Relaxed structures: amorphous Si77Y18B5 oxide

A learned potential made each cell by melting and quenching, and DFT then relaxed it at 0 K.

A cell of the glass, with its volume free (B2O66Si27Y6), relaxed in r2SCAN+rVV10:
101
Lattice="11.2553 0 0 0 11.2553 0 0 0 11.2553" pbc="T T T"
O 2.28 1.075 0.003
Si 7.476 10.704 0.015
O 9.455 7.199 0.102
O 0.485 5.599 0.309
O 5.726 4.262 0.404
O 9.353 4.547 0.392
Si 1.063 0.264 0.703
O 3.106 5.022 0.684
Si 10.16 5.881 0.773
B 4.418 9.415 1.048
O 11.096 1.226 1.253
Si 4.421 4.341 1.334
Si 1.586 4.895 1.306
O 7.642 11.13 1.523
O 4.988 8.307 1.66
O 1.336 3.389 1.774
O 4.261 10.544 1.804
O 4.198 2.927 2.081
O 1.626 10.869 2.078
O 7.636 8.231 2.263
O 9.542 2.408 2.432
O 10.113 6.136 2.361
B 10.785 1.759 2.556
O 4.88 5.239 2.649
O 1.586 5.727 2.693
O 1.369 8.39 2.695
Si 6.15 8.418 2.779
O 10.488 10.085 2.857
Si 0.777 9.856 3.105
O 7.456 4.164 3.151
Y 2.364 2.189 3.262
Y 8.328 6.352 3.326
Y 8.458 10.258 3.286
Si 4.641 10.731 3.392
Si 1.747 7.059 3.518
O 6.081 9.897 3.535
O 0.289 1.611 3.612
Si 8.498 2.977 3.602
O 4.518 1.003 3.807
Y 5.584 2.953 3.84
Si 4.694 6.199 3.925
O 3.351 7.057 3.915
O 5.97 7.208 3.876
O 7.524 1.764 4.051
O 3.718 9.837 4.362
O 8.689 8.375 4.555
O 9.422 3.708 4.712
O 1.202 10.15 4.656
O 3.304 3.371 4.881
O 0.916 7.065 4.916
O 4.956 5.212 5.209
Si 2.57 9.878 5.492
O 8.707 6.073 5.609
Si 3.648 4.499 5.996
Si 8.618 7.706 5.995
Si 9.385 4.587 6.076
O 2.638 5.724 6.262
Si 1.75 7.078 6.322
O 2.603 8.476 6.299
O 2.818 11.129 6.497
O 10.829 4.644 6.685
O 7.202 8.169 6.682
O 9.844 8.078 6.946
O 8.195 3.997 7.037
O 4.112 3.847 7.393
O 0.859 7.112 7.651
Si 2.606 0.015 8.097
O 7.885 10.284 8.145
O 7.982 1.623 8.158
Si 7.169 8.819 8.169
Si 10.633 7.512 8.253
Si 8.264 3.224 8.452
O 1.456 10.208 8.499
O 10.287 0.067 8.596
O 2.078 1.464 8.568
Y 0.277 4.641 8.731
Si 8.674 0.289 8.759
O 5.686 9.011 8.79
Si 3.74 4.356 8.937
O 2.352 5.089 8.917
O 3.983 10.966 8.866
O 10.133 6.207 8.983
O 8.046 7.758 9.009
O 9.732 3.203 9.095
O 10.718 8.769 9.271
Si 0.06 10.245 9.295
O 5.023 5.257 9.388
O 7.246 3.891 9.537
Si 4.957 10.084 9.781
O 3.576 3.038 9.939
Si 2.186 2.192 10.044
O 0.785 2.957 10.264
Si 6.313 4.976 10.325
O 8.553 0.394 10.41
O 6.05 11.024 10.53
Si 8.079 7.576 10.623
O 7.002 6.359 10.848
O 0.328 10.614 10.857
O 7.681 9.107 11.045
O 4.117 9.357 10.975
Y 9.95 2.638 11.174

A cell of the glass, with its volume free (B2O64Si26Y6), relaxed in r2SCAN+rVV10:
98
Lattice="11.0164 0 0 0 11.0164 0 0 0 11.0164" pbc="T T T"
Si 3.641 3.842 0.046
Y 6.517 9.271 0
Si 9.01 0.196 0.16
O 8.687 1.718 0.544
Si 0.808 10.318 0.487
Si 0.076 5.052 0.554
Y 6.09 5.666 0.712
O 10.25 3.715 0.845
O 10.235 6.356 0.881
O 8.413 7.981 0.852
O 7.201 3.719 1.037
Si 8.793 3.145 1.204
O 1.896 0.176 1.312
O 1.453 5.181 1.393
O 0.056 9.123 1.37
O 4.016 3.577 1.638
O 8.839 10.406 1.582
O 6.041 10.382 1.709
Si 9.454 8.935 1.843
O 5.438 7.316 1.99
B 7.137 3.59 2.556
B 1.631 5.446 2.722
Si 2.427 0.508 2.832
O 8.59 3.485 2.778
O 2.247 2.133 2.967
O 4.048 0.317 3.102
O 6.484 2.432 3.067
Si 3.286 3.346 3.132
O 6.556 4.852 3.051
Si 5.479 10.61 3.148
O 9.423 8.472 3.333
O 2.588 4.783 3.4
O 0.807 6.299 3.424
Si 5.428 7.588 3.541
O 1.61 10.592 3.781
O 5.418 9.16 3.977
O 6.558 0.197 4.31
O 6.822 7.041 4.348
Y 0.335 9.007 4.283
Si 7.029 1.77 4.435
O 10.485 4.232 4.377
O 4.235 6.996 4.5
O 4.057 3.137 4.558
Si 6.863 5.382 4.572
O 8.596 1.999 4.777
Si 0.151 5.649 4.799
Si 9.269 3.458 5.136
O 8.112 4.624 5.193
O 10.327 6.816 5.482
O 10.349 10.467 5.5
O 5.629 5.171 5.619
O 6.263 2.408 5.708
O 1.358 5.156 5.783
O 1.806 8.438 5.797
Si 4.677 2.645 5.97
Si 4.715 6.473 5.97
Y 6.732 9.244 5.976
O 4.061 1.202 6.431
O 9.896 3.156 6.615
O 5.57 7.498 6.898
O 3.496 6.141 7.011
Si 9.952 10.337 7.015
O 8.635 9.306 7.082
Si 1.947 5.635 7.163
Si 1.473 8.468 7.321
O 5.539 10.19 7.348
O 4.571 3.522 7.372
Y 9.643 7.297 7.523
Si 4.735 0.482 7.745
O 0.129 9.335 7.733
O 9.71 0.743 7.808
O 8.46 5.589 7.819
O 1.066 6.886 7.787
Si 9.914 2.35 8.016
O 2.077 4.434 8.208
O 2.793 8.713 8.262
O 5.81 1.53 8.421
Si 5.385 3.06 8.733
O 3.519 0.186 8.815
O 0.336 2.547 8.766
O 8.842 3.163 8.973
O 6.486 4.228 9.035
Si 8.076 4.616 8.997
Y 4.574 7.128 9.032
Si 1.208 3.744 9.375
Si 3.106 9.793 9.485
O 9.685 7.658 9.594
O 0.333 4.986 9.97
O 4.593 2.93 10.128
O 7.989 10.562 10.147
O 6.279 7.189 10.196
O 4.384 9.067 10.152
O 1.743 9.722 10.319
O 8.293 5.481 10.446
O 2.165 3.316 10.608
O 4.094 5.384 10.683
O 10.615 0.138 10.822
Si 9.132 6.89 10.829

A cell of the glass, with its volume free (BO66Si27Y7), relaxed in r2SCAN+rVV10:
101
Lattice="11.2653 0 0 0 11.2653 0 0 0 11.2653" pbc="T T T"
Si 8.455 0.6 0.056
O 9.626 10.724 0.135
Si 4.415 2.716 0.211
O 5.23 4.096 0.294
O 5.709 8.594 0.29
Si 4.343 9.471 0.361
O 1.606 5.066 0.773
O 7.634 4.83 1.013
O 8.018 1.525 1.245
O 7.883 7.529 1.635
O 4.387 2.023 1.684
Y 1.273 6.959 1.722
O 4.068 9.926 1.881
Si 7.645 6.017 2.141
O 10.777 1.163 2.233
O 1.54 9.149 2.218
O 1.888 2.588 2.282
Y 10.643 10.156 2.261
Y 8.832 3.066 2.365
O 8.485 9.995 2.59
O 10.666 7.607 2.701
Si 3.441 2.699 2.805
O 3.805 4.258 2.873
Si 7.706 8.662 2.867
Si 2.803 9.86 2.903
Si 0.479 2.186 2.968
O 8.96 5.562 3.033
O 6.308 5.97 3.027
O 2.385 0.13 3.204
O 10.821 3.508 3.238
O 3.902 6.821 3.287
O 6.112 8.593 3.262
Si 5.454 7.187 3.735
Si 9.701 6.898 3.769
Si 3.284 5.399 3.892
O 1.681 5.517 3.922
O 8.449 7.873 4.14
O 7.805 2.742 4.152
O 3.567 2.057 4.309
O 0.031 10.606 4.288
O 3.221 9.247 4.365
Si 2.394 0.959 4.594
O 0.996 1.874 4.562
O 10.441 6.394 5.113
Y 0.166 4.362 5.156
O 9.418 1.015 5.277
O 3.926 5.035 5.336
O 5.557 7.047 5.334
Si 8.543 2.362 5.496
Si 10.513 11.122 5.536
O 2.6 0.004 5.874
Si 2.695 9.602 5.879
O 9.431 3.582 6.101
O 9.679 9.776 6.054
O 6.988 10.741 6.089
O 1.31 8.87 6.232
Si 4.994 5.837 6.29
Si 8.204 9.834 6.712
O 7.508 2.033 6.817
O 0.041 0.433 6.906
O 6.181 4.989 6.912
Y 11.189 7.494 6.932
O 3.786 9.148 7.001
O 0.767 2.81 7.197
O 0.524 5.365 7.188
O 7.762 8.39 7.21
Si 7.081 0.55 7.347
O 4.024 6.502 7.411
B 0.359 1.551 7.613
Y 7.986 4.367 7.798
O 8.411 10.974 7.976
O 8.995 6.26 8.097
Si 3.807 7.938 8.092
Si 0.515 4.159 8.214
O 5.853 0.484 8.363
Si 8.578 7.742 8.493
O 10.001 8.559 8.546
O 2.345 7.845 8.834
O 10.305 3.735 8.893
O 0.156 1.409 8.993
O 5.084 8.18 9.075
O 1.527 4.325 9.422
Y 10.469 10.524 9.393
O 7.355 3.965 9.797
O 7.671 8.086 9.781
Si 10.533 2.478 9.933
O 1.14 9.962 9.86
Si 5.697 0.396 9.995
O 9.21 1.627 10.185
Si 6.142 7.766 10.235
Si 1.745 8.519 10.232
O 5.232 1.859 10.408
O 4.55 10.67 10.546
O 6.117 6.204 10.557
O 7.154 11.247 10.562
Si 6.583 4.713 10.95
O 2.892 2.916 10.994
Si 1.592 3.878 11.019
O 0.687 7.622 11.022
O 0.164 2.974 11.171
O 3.086 8.557 11.193

A cell of the glass, with its volume free (B2O66Si27Y6), relaxed in r2SCAN+rVV10:
101
Lattice="11.2915 0 0 0 11.2915 0 0 0 11.2915" pbc="T T T"
O 7.331 0.17 0.036
Si 10.464 0.649 0.26
Si 9.172 3.369 0.305
Si 4.215 6.063 0.317
O 0.69 0.268 0.53
Si 1.887 1.372 0.7
O 3.001 7.066 0.736
O 7.959 2.524 1.13
Si 1.675 7.892 1.143
O 3.184 0.521 1.181
Si 7.918 0.882 1.348
O 9.425 4.573 1.291
O 7.167 8.018 1.26
Si 3.585 10.245 1.355
O 9.438 0.319 1.485
O 4.831 5.375 1.626
O 2.271 9.355 1.646
O 1.358 2.308 1.933
O 9.598 7.329 2.284
O 0.939 7.25 2.466
O 4.787 10.268 2.482
O 6.957 0.587 2.569
Si 8.026 7.624 2.57
Y 8.138 4.122 2.963
O 7.379 6.288 3.277
Si 10.864 7.094 3.294
Si 1.847 2.452 3.441
O 3.281 3.22 3.395
Si 5.696 11.257 3.379
Y 5.161 5.95 3.544
O 7.971 8.921 3.526
O 9.279 2.445 3.599
O 5.892 3.71 3.749
O 3.835 7.565 3.725
O 10.731 5.51 3.842
O 4.827 1.199 3.911
O 1.947 0.984 4.149
Si 4.648 2.774 4.15
O 0.783 3.277 4.323
O 10.761 8.001 4.617
O 8.992 11.149 4.616
O 3.023 9.905 4.697
O 6.4 10.61 4.685
Si 9.132 1.471 4.832
Si 0.477 4.759 4.841
Si 7.878 9.943 4.753
O 1.916 5.528 4.896
Si 3.751 8.475 5.029
Si 2.187 11.123 5.23
O 7.8 2 5.614
O 4.154 2.923 5.718
O 5.176 8.54 5.744
O 10.389 1.647 5.872
O 4.355 5.694 5.947
O 0.684 10.732 5.869
Si 2.771 6.162 6.111
O 2.677 7.761 6.103
O 8.187 9.188 6.162
O 6.624 4.322 6.346
O 11.177 4.732 6.371
O 2.946 0.45 6.549
Y 10.393 8.774 6.511
Si 11.2 0.615 6.756
Si 7.196 2.854 6.8
Si 5.512 5.291 7.096
Si 4.514 2.75 7.265
B 2.376 1.279 7.446
O 5.924 1.982 7.374
O 2.084 5.566 7.484
Y 6.292 8.617 7.501
O 10.222 10.976 7.624
O 1.028 1.383 7.661
Si 0.404 5.58 7.673
O 11.035 7.049 7.7
O 6.19 6.518 7.776
O 8.293 3.14 7.95
O 4.654 4.205 8.007
O 3.199 2.192 8.075
O 4.483 9.209 8.537
O 7.858 11.096 8.742
O 9.52 8.902 8.794
Si 9.355 10.479 8.946
O 0.245 5.003 9.167
B 8.018 3.078 9.286
Y 2.286 3.945 9.51
O 5.388 0.084 9.641
Si 6.892 0.58 9.833
O 7.102 2.175 9.754
Si 5.028 9.775 9.905
Y 10.307 7.102 10.004
O 8.665 3.898 10.143
O 6.514 9.001 10.093
O 10.015 11.114 10.242
O 8.218 6.97 10.415
O 3.587 5.025 10.569
O 2.091 2.24 10.689
O 5.473 6.834 10.887
Si 6.878 7.627 10.98
O 0.57 7.885 11.244
O 10.298 2.247 11.25
O 4.204 9.677 11.268

A cell of the glass, with its volume free (B2O66Si27Y6), relaxed in r2SCAN+rVV10:
101
Lattice="11.0594 0 0 0 11.0594 0 0 0 11.0594" pbc="T T T"
O 1.445 4.856 0.076
O 4.792 10.255 0.188
O 8.498 2.331 0.416
O 10.72 0.777 0.622
O 6.022 1.374 0.561
O 2.324 2.518 0.733
Si 6.943 2.684 0.726
Si 8.338 9.211 0.781
O 8.458 7.588 0.884
O 1.117 9.48 0.894
Si 8.037 6.08 1.236
B 1.388 5.165 1.449
O 7.01 9.757 1.52
Si 11.041 10.492 1.491
O 6.471 6.036 1.638
O 9.615 9.757 1.6
Si 5.377 9.782 1.663
O 0.368 6.006 1.762
O 4.989 8.198 1.841
Si 2.776 3.028 2.215
O 6.892 3.343 2.188
O 2.223 4.566 2.326
O 9.025 5.497 2.381
O 4.356 3.001 2.487
Si 5.657 7.005 2.665
O 4.817 10.608 2.9
O 0.491 10.952 2.954
Si 10.431 5.933 3.124
O 1.947 2.09 3.199
Si 5.756 3.097 3.323
O 4.477 6.242 3.492
O 10.252 7.484 3.621
O 6.799 7.446 3.782
Si 0.924 1.102 3.914
O 6.365 1.712 3.929
O 11.015 5.077 4.311
O 5.857 4.289 4.416
O 10.678 1.872 4.474
O 7.927 10.804 4.588
Y 4.351 0.19 4.875
Si 4.823 5.465 4.883
O 4.028 2.307 5.028
Si 10.803 8.062 5.016
O 1.341 8.293 4.962
Si 7.233 1.106 5.127
O 1.784 0.461 5.159
Si 6.901 7.284 5.394
O 9.817 9.293 5.419
O 3.579 4.849 5.682
O 3.606 9.499 5.836
Si 8.356 9.842 5.82
O 8.455 1.93 5.859
O 5.563 6.52 5.876
Si 10.12 2.112 5.979
O 8.158 6.466 5.998
O 7.072 8.797 6.015
Si 3.361 3.256 6.109
Si 2.276 8.755 6.249
O 6.176 0.795 6.303
O 1.782 3.153 6.278
O 10.616 7.068 6.318
Y 0.577 4.926 6.485
Si 1.332 0.316 6.741
O 10.193 3.458 6.766
O 10.867 0.893 6.872
O 1.183 9.773 7
Si 9.216 6.822 7.202
O 2.534 7.502 7.229
O 8.391 10.606 7.259
O 4.076 2.946 7.589
O 2.525 0.85 7.669
O 8.802 8.162 7.975
Y 7.582 1.65 8.075
O 9.65 5.67 8.2
Si 3.194 2.017 8.585
O 1.272 5.824 8.641
Y 6.882 9.248 8.571
O 7.699 3.664 8.668
Si 2.531 6.849 8.728
O 5.279 7.965 8.731
Y 10.069 9.992 8.76
O 3.922 6.037 9.002
B 5.159 6.652 8.974
O 6.268 0.245 9.221
O 2.024 2.937 9.233
O 6.32 5.922 9.207
O 9.397 1.086 9.355
O 0.954 10.355 9.547
O 4.029 1.361 9.792
Si 7.147 4.666 9.761
O 2.358 7.975 9.925
O 10.855 8.128 10.049
Y 10.62 5.991 10.062
O 8.332 9.599 10.266
Si 1.166 9.004 10.376
Si 5.251 0.539 10.458
O 10.865 3.061 10.596
Si 9.835 1.767 10.749
Si 1.43 3.254 10.669
O 6.266 3.765 10.786
O 8.326 5.305 10.838

A cell of the glass, with its volume free (B2O64Si26Y6), relaxed in r2SCAN+rVV10:
98
Lattice="11.1374 0 0 0 11.1374 0 0 0 11.1374" pbc="T T T"
O 5.525 9.381 0.224
O 7.93 10.205 0.241
O 10.022 4.231 0.556
O 5.86 0.816 0.718
O 8.066 2.45 0.775
O 5.529 6.027 0.828
O 10.765 10.602 0.849
O 5.675 3.399 0.939
Si 11.103 8.982 0.959
O 1.029 1.5 1.086
Y 3.298 0.9 1.384
Si 6.598 2.146 1.375
O 7.347 7.865 1.364
Si 8.171 9.224 1.552
O 9.677 8.567 1.664
Si 6.515 6.64 1.946
O 1.114 8.681 1.998
Y 3.171 7.136 2.101
Y 0.026 4.495 2.321
O 3.814 9.512 2.3
O 7.478 5.513 2.619
O 1.194 6.187 2.598
O 3.821 2.442 2.682
O 3.754 5.165 2.801
O 7.68 10.14 2.797
O 6.739 1.645 2.891
Y 11.13 0.693 3.068
O 5.553 7.287 3.127
O 2.054 0.054 3.222
Si 7.636 0.468 3.598
O 0.647 2.804 3.578
Si 3.861 3.78 3.584
Si 2.965 9.916 3.575
O 9.112 1.015 3.733
O 9.887 5.723 3.776
Y 0.22 7.656 3.805
Si 8.301 5.718 4.031
O 10.715 9.833 4.122
O 2.324 8.593 4.342
O 7.796 7.225 4.516
O 5.197 3.758 4.576
Si 6.172 7.397 4.65
B 1.448 2.975 4.694
O 2.61 3.66 4.679
O 3.945 10.509 4.819
O 6.675 0.114 4.902
O 7.676 4.648 5.087
O 5.755 8.776 5.314
Si 5.453 10.364 5.404
O 5.593 6.196 5.542
Si 6.098 4.628 5.572
Si 10.646 9.923 5.722
O 0.979 2.427 5.868
O 10.358 8.318 6.206
O 9.324 10.726 6.24
O 0.925 10.279 6.375
Y 2.707 9.109 6.531
O 2.271 7.023 6.743
O 5.079 10.551 6.985
O 6.022 4.177 7.122
O 1.003 4.668 7.28
Si 0.818 3.053 7.351
B 10.289 8.273 7.598
Si 2.173 5.739 7.705
Si 8.739 10.429 7.722
O 10.498 2.543 7.832
O 3.575 4.935 7.769
O 7.313 9.634 7.759
O 4.46 2.458 8.238
Si 4.833 4.04 8.214
O 3.004 0.145 8.341
O 10.89 7.282 8.284
O 9.76 9.309 8.333
Si 5.829 10 8.311
O 1.857 2.492 8.437
O 8.699 0.686 8.517
O 1.831 8.924 8.751
Si 3.19 1.73 8.926
O 4.805 8.867 8.948
Si 9.521 2.009 8.981
O 1.827 6.286 9.25
Si 0.936 7.621 9.349
Si 2.204 10.38 9.42
O 8.602 3.233 9.465
O 6.115 11.083 9.477
O 5.26 4.548 9.695
O 0.873 11.114 9.842
O 10.234 1.622 10.389
O 3.282 1.645 10.499
Si 4.242 8.813 10.563
O 0.282 8.189 10.714
O 3.143 10.064 10.694
Si 8.668 3.724 11.032
O 7.551 4.904 10.997
Si 6.41 10.679 11.019
Si 0.202 0.733 11.09
Si 5.956 4.693 11.128
O 3.532 7.531 11.106
